Relaxed surfaces of CoZr4Pb4Pd4 (P-42m)

Miller indices refer to the conventional cell with roughly a = 6.5 Å, c = 6.5 Å. A slab's termination, or an adsorbate's site, needn't be the most stable one. Unless it was free, the lattice is the bulk crystal's, which may come from another functional.

A (100) slab (2 Co, 8 Pb, 8 Pd and 8 Zr atoms, net moment 1.6 μB), relaxed in r2SCAN with the first 13 atoms held:
26
Lattice="6.4776 0 0 0 6.4512 0 0 0 26.3392" pbc="T T F"
Pd 0 0 10.739
Pd 3.239 0 10.739
Co 0 3.226 10.739
Zr 1.608 1.676 12.346
Zr 4.87 4.775 12.346
Pb 4.855 1.669 12.362
Pb 1.623 4.783 12.362
Pd 0 0 13.978
Pd 3.239 3.226 13.978
Pb 1.623 1.669 15.594
Zr 4.87 1.676 15.609
Zr 1.608 4.775 15.609
Pb 4.855 4.783 15.594
Pd 0 0 7.646
Pd 3.239 3.226 7.581
Pb 1.637 1.649 9.046
Pb 4.841 4.802 9.046
Zr 4.916 1.714 9.19
Zr 1.562 4.737 9.19
Pd 3.239 0 17.196
Co 0 3.226 17.17
Pd 0 0 17.441
Zr 1.62 1.828 18.658
Zr 4.857 4.623 18.658
Pb 4.821 1.667 18.979
Pb 1.657 4.784 18.979

A (101) slab (3 Co, 12 Pb, 12 Pd and 12 Zr atoms, net moment 1.5 μB), relaxed in r2SCAN with the first 13 atoms held:
39
Lattice="6.4776 0 0 0 9.142 0 0 0 26.5229" pbc="T T F"
Pd 3.239 4.534 12.124
Pb 1.623 6.777 12.087
Zr 4.87 6.783 12.071
Pd 0 9.105 12.124
Pd 3.239 9.105 12.124
Pb 1.623 2.29 12.162
Zr 4.87 2.285 12.178
Zr 1.608 0.007 14.447
Co 0 2.239 14.41
Zr 1.608 4.471 14.373
Pb 4.855 4.487 14.368
Pd 0 6.81 14.41
Pb 4.855 9.132 14.452
Pd 6.369 4.494 6.929
Pb 1.62 2.278 7.41
Pb 1.605 6.781 7.468
Pd 3.261 9.108 7.579
Zr 4.922 2.338 7.716
Pd 3.351 4.548 7.721
Zr 5.045 6.744 7.836
Zr 1.599 9.004 9.714
Zr 1.548 4.629 9.787
Pb 4.839 9.066 9.811
Pd 0.007 2.212 9.867
Co 6.446 6.834 9.884
Pb 4.925 4.55 9.961
Pb 1.649 2.249 16.645
Pb 1.705 6.76 16.589
Zr 4.896 2.111 16.675
Pd 3.321 4.495 16.738
Zr 4.914 6.919 16.722
Pd 3.189 9.084 16.737
Pd 6.225 4.493 16.907
Co 0.047 6.736 18.655
Zr 1.314 8.888 18.751
Pd 6.409 2.198 18.853
Zr 1.56 4.661 18.879
Pb 4.678 8.926 19.225
Pb 4.793 4.757 19.44

A (110) slab (3 Co, 12 Pb, 12 Pd and 12 Zr atoms, net moment 2.2 μB), relaxed in r2SCAN with the first 13 atoms held:
39
Lattice="6.4512 0 0 0 9.1607 0 0 0 26.4675" pbc="T T F"
Zr 1.676 0 12.114
Pb 4.783 0 12.092
Pd 0 2.29 12.097
Zr 1.676 4.58 12.08
Pb 4.783 4.58 12.102
Pd 0 6.871 12.097
Pd 0 0 14.387
Co 3.226 0 14.387
Pb 1.669 2.295 14.387
Zr 4.775 2.273 14.387
Pd 3.226 4.58 14.387
Pb 1.669 6.866 14.387
Zr 4.775 6.887 14.387
Pb 4.746 4.58 7.148
Pb 4.648 0 7.246
Zr 1.518 0 7.723
Pd 0.062 2.281 7.69
Pd 0.062 6.88 7.69
Zr 1.775 4.58 7.753
Pd 6.166 4.58 9.614
Pd 3.194 0 9.775
Zr 4.808 2.244 9.79
Co 3.295 4.58 9.787
Zr 4.808 6.917 9.79
Pb 1.724 2.346 9.893
Pb 1.724 6.814 9.893
Pb 4.894 4.58 16.554
Pb 4.764 0 16.709
Pd 0.013 2.251 16.661
Pd 0.013 6.91 16.661
Zr 1.682 0 16.763
Zr 1.68 4.58 16.765
Co 3.259 4.58 18.69
Zr 4.721 2.488 18.759
Zr 4.721 6.673 18.759
Pd 3.117 0 18.968
Pb 1.576 2.424 19.143
Pb 1.576 6.736 19.143
Pd 6.176 4.58 19.639

A (201) slab (4 Co, 16 Pb, 16 Pd and 16 Zr atoms, net moment 2.3 μB), relaxed in r2SCAN with the first 17 atoms held:
52
Lattice="6.4776 0 0 0 14.4371 0 0 0 26.5841" pbc="T T F"
Pb 1.623 0.64 11.798
Zr 4.87 0.639 11.781
Zr 1.608 7.847 11.802
Pb 4.855 7.861 11.792
Co 0 5.742 12.543
Pd 3.239 12.96 12.543
Zr 1.608 3.636 13.285
Pb 4.855 3.622 13.295
Pb 1.623 10.844 13.289
Zr 4.87 10.844 13.306
Pd 0 1.406 13.991
Pd 0 8.624 13.991
Pd 3.239 8.624 13.991
Pb 1.623 6.405 14.692
Zr 4.87 6.405 14.675
Zr 1.608 13.613 14.696
Pb 4.855 13.627 14.686
Pb 1.836 13.864 7.411
Pd 0.343 11.381 7.617
Zr 5.327 13.566 7.844
Pd 3.281 11.648 8.325
Pd 6.32 4.166 8.367
Pb 4.605 1.998 8.705
Pb 1.655 9.25 8.743
Zr 1.389 1.978 8.956
Zr 4.981 9.604 8.968
Pd 3.356 7.301 9.633
Co 6.439 0.004 9.758
Zr 1.496 12.326 10.242
Pb 1.628 5.144 10.272
Zr 4.869 5.06 10.448
Pb 4.858 12.28 10.503
Pd 3.211 2.873 11.083
Pd 6.43 2.863 11.074
Pd 0.008 10.062 11.098
Co 6.413 11.43 15.383
Pd 3.265 4.289 15.468
Pb 1.681 2.107 15.987
Zr 4.96 2.128 16.187
Zr 1.499 9.534 16.16
Pb 4.799 9.205 16.373
Pd 0.01 7.024 16.807
Pd 3.245 14.429 16.874
Zr 4.719 12.126 17.227
Zr 1.497 4.745 17.519
Pb 1.263 12.449 17.703
Pb 4.694 5.02 17.876
Co 0.098 2.775 18.041
Pd 5.765 0.026 18.167
Pd 2.979 10.338 18.19
Zr 1.637 1.087 18.758
Pb 4.504 2.1 19.479
